Relaxed structures: P63/mmc Mg(0001) on P63cm YInO3(11-20)

16 cells of Mg(0001) on 1 of YInO3(11-20), with [1-100] along [1-100]; the film is strained by −0.1% and −2.4% in the plane and +0.7% along its normal. The learned potential PET-MAD placed the film on the substrate, for up to three pairs of terminations. DFT then relaxed up to 6 Å on each side of the interface, with the rest of the substrate held and the rest of the film rigid, and the same atoms of each slab alone.

The interface (In36Mg80O108Y36), relaxed in r2SCAN+rVV10:
260
Lattice="10.8692 0 0 0 12.2627 0 0 0 44.8" pbc="T T F"
O 0.003 7.452 7.144
O 3.74 7.335 7.325
O 7.136 7.335 7.325
O 3.496 11.364 7.288
O 7.379 11.364 7.29
In 3.625 9.353 7.403
In 7.252 9.353 7.405
In 0.004 9.472 7.4
O 0.003 11.475 7.436
O 1.821 2.717 8.322
O 9.054 2.717 8.323
Y 1.85 0.365 8.403
Y 9.022 0.365 8.403
O 5.437 3.824 8.355
Y 5.437 6.116 8.372
Y 1.78 6.651 8.407
Y 9.096 6.65 8.407
O 1.811 9.063 8.45
O 9.068 9.062 8.451
O 5.437 9.694 8.456
Y 5.437 12.053 8.455
O 0.003 5.353 9.12
In 0.002 3.209 9.218
In 3.622 3.263 9.225
In 7.251 3.264 9.225
O 3.848 1.115 9.272
O 7.023 1.116 9.271
O 3.39 5.392 9.403
O 7.483 5.391 9.403
O 0.002 1.055 9.539
O 5.436 7.247 10.261
O 2.003 11.483 10.348
O 8.869 11.484 10.347
O 1.633 7.303 10.531
O 9.24 7.302 10.532
In 5.436 9.348 10.511
In 1.818 9.414 10.501
In 9.053 9.413 10.502
O 5.437 11.43 10.639
O 3.622 2.941 11.414
O 7.247 2.941 11.414
O 0 3.621 11.404
Y 3.629 0.442 11.464
Y 7.241 0.442 11.463
Y 0.001 6.011 11.459
Y 3.612 6.46 11.461
Y 7.259 6.46 11.461
O 3.62 9.001 11.482
O 7.253 9 11.482
O 0.001 9.809 11.479
Y 0.001 12.229 11.467
O 5.435 5.332 12.319
O 1.661 1.151 12.415
O 9.208 1.151 12.415
In 1.812 3.252 12.502
In 5.435 3.252 12.502
In 9.057 3.252 12.502
O 1.97 5.332 12.594
O 8.899 5.332 12.594
O 5.435 1.151 12.676
O 0 7.282 13.374
In 0 9.383 13.548
In 3.623 9.383 13.548
In 7.246 9.383 13.548
O 3.464 11.463 13.456
O 7.405 11.463 13.456
O 3.774 7.282 13.635
O 7.096 7.282 13.635
O 0 11.463 13.732
Y 1.812 0.374 14.594
Y 9.058 0.374 14.594
O 1.812 2.905 14.594
O 9.058 2.905 14.594
O 5.435 3.648 14.594
Y 5.435 6.07 14.594
Y 1.812 6.505 14.594
Y 9.058 6.505 14.594
O 1.812 9.037 14.594
O 9.058 9.037 14.594
O 5.435 9.779 14.594
Y 5.435 12.201 14.594
O 0 5.332 15.456
O 3.774 1.151 15.553
O 7.096 1.151 15.553
In 0 3.252 15.64
In 3.623 3.252 15.64
In 7.246 3.252 15.64
O 3.464 5.332 15.732
O 7.405 5.332 15.732
O 0 1.151 15.814
O 5.435 7.282 16.512
O 1.97 11.463 16.594
O 8.899 11.463 16.594
In 1.812 9.383 16.686
In 5.435 9.383 16.686
In 9.057 9.383 16.686
O 1.661 7.282 16.773
O 9.208 7.282 16.773
O 5.435 11.463 16.869
Y 3.623 0.374 17.732
Y 7.246 0.374 17.732
O 3.623 2.905 17.732
O 7.246 2.905 17.732
O 0 3.648 17.732
Y 0 6.07 17.732
Y 3.623 6.505 17.732
Y 7.246 6.505 17.732
O 3.623 9.037 17.732
O 7.246 9.037 17.732
O 0 9.779 17.732
Y 0 12.201 17.732
O 5.435 5.332 18.594
O 1.661 1.151 18.691
O 9.208 1.151 18.691
In 1.812 3.252 18.778
In 5.435 3.252 18.777
In 9.057 3.252 18.778
O 1.97 5.332 18.869
O 8.899 5.332 18.869
O 5.435 1.151 18.951
O 0 7.282 19.649
O 3.464 11.463 19.732
O 7.405 11.463 19.732
In 0 9.383 19.824
In 3.623 9.383 19.823
In 7.246 9.383 19.823
O 3.777 7.289 19.904
O 7.105 7.28 19.924
O 0.008 11.466 20.019
Y 9.059 0.404 20.82
O 5.427 3.674 20.846
Y 5.421 6.039 20.825
Y 1.794 6.518 20.806
Y 5.445 12.154 20.808
Y 1.838 0.446 20.853
O 1.879 2.916 20.869
O 9.095 2.939 20.865
Y 9.076 6.49 20.853
O 9.065 9.013 20.929
O 1.81 9.059 20.911
O 5.432 9.726 20.943
O 0.025 5.346 21.743
O 3.864 1.109 21.776
O 7.082 1.144 21.753
In 0.072 3.255 21.947
In 7.25 3.275 21.863
O 3.411 5.388 21.951
O 7.417 5.374 22.024
O 10.831 1.158 22.062
In 3.655 3.246 22.154
O 5.412 7.236 22.86
O 1.94 11.518 22.9
O 8.885 11.527 22.863
O 1.58 7.307 23.018
In 1.762 9.426 23.025
In 9.083 9.414 23.01
In 5.383 9.39 23.096
O 5.451 11.471 23.132
O 9.244 7.235 23.163
O 2.372 2.232 23.67
Y 3.652 0.39 23.834
Y 3.479 6.546 23.801
Y 7.187 0.479 23.851
O 7.509 2.784 23.882
Y 7.249 6.67 23.863
Y 10.81 12.204 23.872
O 10.621 3.732 23.999
Y 0.07 6.019 23.988
O 7.272 9.026 24.009
O 3.536 8.957 24.114
O 10.835 9.89 24.098
In 5.434 3.528 24.663
O 5.347 1.346 24.933
O 2.062 5.361 25.021
In 1.565 3.238 25.248
In 9.024 3.079 25.289
O 9.169 0.752 25.391
O 7.236 7.127 26.042
Mg 7.706 9.068 26.009
O 0.907 11.954 25.976
Mg 3.139 8.913 26.148
Mg 0.097 10.113 26.143
O 10.136 5.943 26.2
Mg 5.289 1.224 26.898
Mg 2.733 5.784 26.899
Mg 8.122 12.012 26.932
Mg 10.688 1.024 26.966
Mg 8.335 5.945 27.1
Mg 5.551 7.294 27.09
Mg 0.125 7.419 27.244
Mg 2.486 11.785 27.19
Mg 5.389 10.53 27.287
Mg 10.737 4.392 27.399
Mg 5.311 4.293 27.463
Mg 2.7 2.685 27.677
Mg 7.902 2.863 27.759
Mg 9.194 10.284 29.179
Mg 3.688 7.342 29.668
Mg 1.01 8.918 29.732
Mg 6.452 8.88 29.723
Mg 3.653 1.077 29.847
Mg 9.122 1.106 29.816
Mg 1.004 5.826 29.812
Mg 6.438 5.801 29.815
Mg 3.653 10.344 29.806
Mg 6.433 11.938 29.751
Mg 0.826 2.695 29.909
Mg 3.605 4.313 29.943
Mg 9.162 7.36 29.866
Mg 0.914 11.918 29.869
Mg 6.222 2.703 29.99
Mg 9.1 4.323 29.972
Mg 5.425 1.191 32.421
Mg 10.86 1.191 32.421
Mg 2.708 2.724 32.421
Mg 8.143 2.724 32.421
Mg 5.425 4.257 32.421
Mg 10.86 4.257 32.421
Mg 2.708 5.79 32.421
Mg 8.143 5.79 32.421
Mg 5.425 7.322 32.421
Mg 10.86 7.322 32.421
Mg 2.708 8.855 32.421
Mg 8.143 8.855 32.421
Mg 5.425 10.388 32.421
Mg 10.86 10.388 32.421
Mg 2.708 11.921 32.421
Mg 8.143 11.921 32.421
Mg 3.644 1.186 35.031
Mg 9.078 1.186 35.031
Mg 0.926 2.719 35.031
Mg 6.361 2.719 35.031
Mg 3.644 4.252 35.031
Mg 9.078 4.252 35.031
Mg 0.926 5.785 35.031
Mg 6.361 5.785 35.031
Mg 3.644 7.318 35.031
Mg 9.078 7.318 35.031
Mg 0.926 8.851 35.031
Mg 6.361 8.851 35.031
Mg 3.644 10.383 35.031
Mg 9.078 10.383 35.031
Mg 0.926 11.916 35.031
Mg 6.361 11.916 35.031
Mg 5.426 1.192 37.663
Mg 10.86 1.192 37.663
Mg 2.708 2.725 37.663
Mg 8.143 2.725 37.663
Mg 5.426 4.258 37.663
Mg 10.86 4.258 37.663
Mg 2.708 5.79 37.663
Mg 8.143 5.79 37.663
Mg 5.426 7.323 37.663
Mg 10.86 7.323 37.663
Mg 2.708 8.856 37.663
Mg 8.143 8.856 37.663
Mg 5.426 10.389 37.663
Mg 10.86 10.389 37.663
Mg 2.708 11.922 37.663
Mg 8.143 11.922 37.663

The strained slab of P63/mmc Mg(0001) alone (Mg80), relaxed in r2SCAN+rVV10:
80
Lattice="10.8692 0 0 0 12.2627 0 0 0 24" pbc="T T F"
Mg 5.422 1.225 6.768
Mg 10.856 1.227 6.766
Mg 2.705 2.76 6.765
Mg 8.14 2.759 6.768
Mg 5.422 4.292 6.768
Mg 10.855 4.293 6.768
Mg 2.703 5.826 6.767
Mg 8.139 5.826 6.768
Mg 5.42 7.357 6.766
Mg 10.854 7.359 6.772
Mg 2.703 8.892 6.768
Mg 8.134 8.894 6.775
Mg 5.421 10.421 6.756
Mg 10.852 10.426 6.775
Mg 2.704 11.956 6.767
Mg 8.139 11.955 6.768
Mg 3.648 1.222 9.397
Mg 9.084 1.222 9.398
Mg 0.929 2.756 9.397
Mg 6.365 2.755 9.399
Mg 3.646 4.288 9.398
Mg 9.081 4.288 9.4
Mg 0.929 5.821 9.4
Mg 6.364 5.822 9.398
Mg 3.647 7.353 9.399
Mg 9.083 7.353 9.4
Mg 0.931 8.886 9.399
Mg 6.362 8.888 9.4
Mg 3.649 10.42 9.396
Mg 9.083 10.419 9.402
Mg 0.931 11.954 9.401
Mg 6.365 11.953 9.398
Mg 5.42 1.224 12.002
Mg 10.854 1.224 12.002
Mg 2.703 2.757 12.002
Mg 8.137 2.757 12.002
Mg 5.42 4.29 12.002
Mg 10.854 4.29 12.002
Mg 2.703 5.822 12.002
Mg 8.137 5.822 12.002
Mg 5.42 7.355 12.002
Mg 10.854 7.355 12.002
Mg 2.703 8.888 12.002
Mg 8.137 8.888 12.002
Mg 5.42 10.421 12.002
Mg 10.854 10.421 12.002
Mg 2.703 11.954 12.002
Mg 8.137 11.954 12.002
Mg 3.638 1.219 14.612
Mg 9.073 1.219 14.612
Mg 0.921 2.752 14.612
Mg 6.356 2.752 14.612
Mg 3.638 4.285 14.612
Mg 9.073 4.285 14.612
Mg 0.921 5.818 14.612
Mg 6.356 5.818 14.612
Mg 3.638 7.351 14.612
Mg 9.073 7.351 14.612
Mg 0.921 8.883 14.612
Mg 6.356 8.883 14.612
Mg 3.638 10.416 14.612
Mg 9.073 10.416 14.612
Mg 0.921 11.949 14.612
Mg 6.356 11.949 14.612
Mg 5.42 1.225 17.244
Mg 10.855 1.225 17.244
Mg 2.703 2.757 17.244
Mg 8.137 2.757 17.244
Mg 5.42 4.29 17.244
Mg 10.855 4.29 17.244
Mg 2.703 5.823 17.244
Mg 8.137 5.823 17.244
Mg 5.42 7.356 17.244
Mg 10.855 7.356 17.244
Mg 2.703 8.889 17.244
Mg 8.137 8.889 17.244
Mg 5.42 10.422 17.244
Mg 10.855 10.422 17.244
Mg 2.703 11.955 17.244
Mg 8.137 11.955 17.244
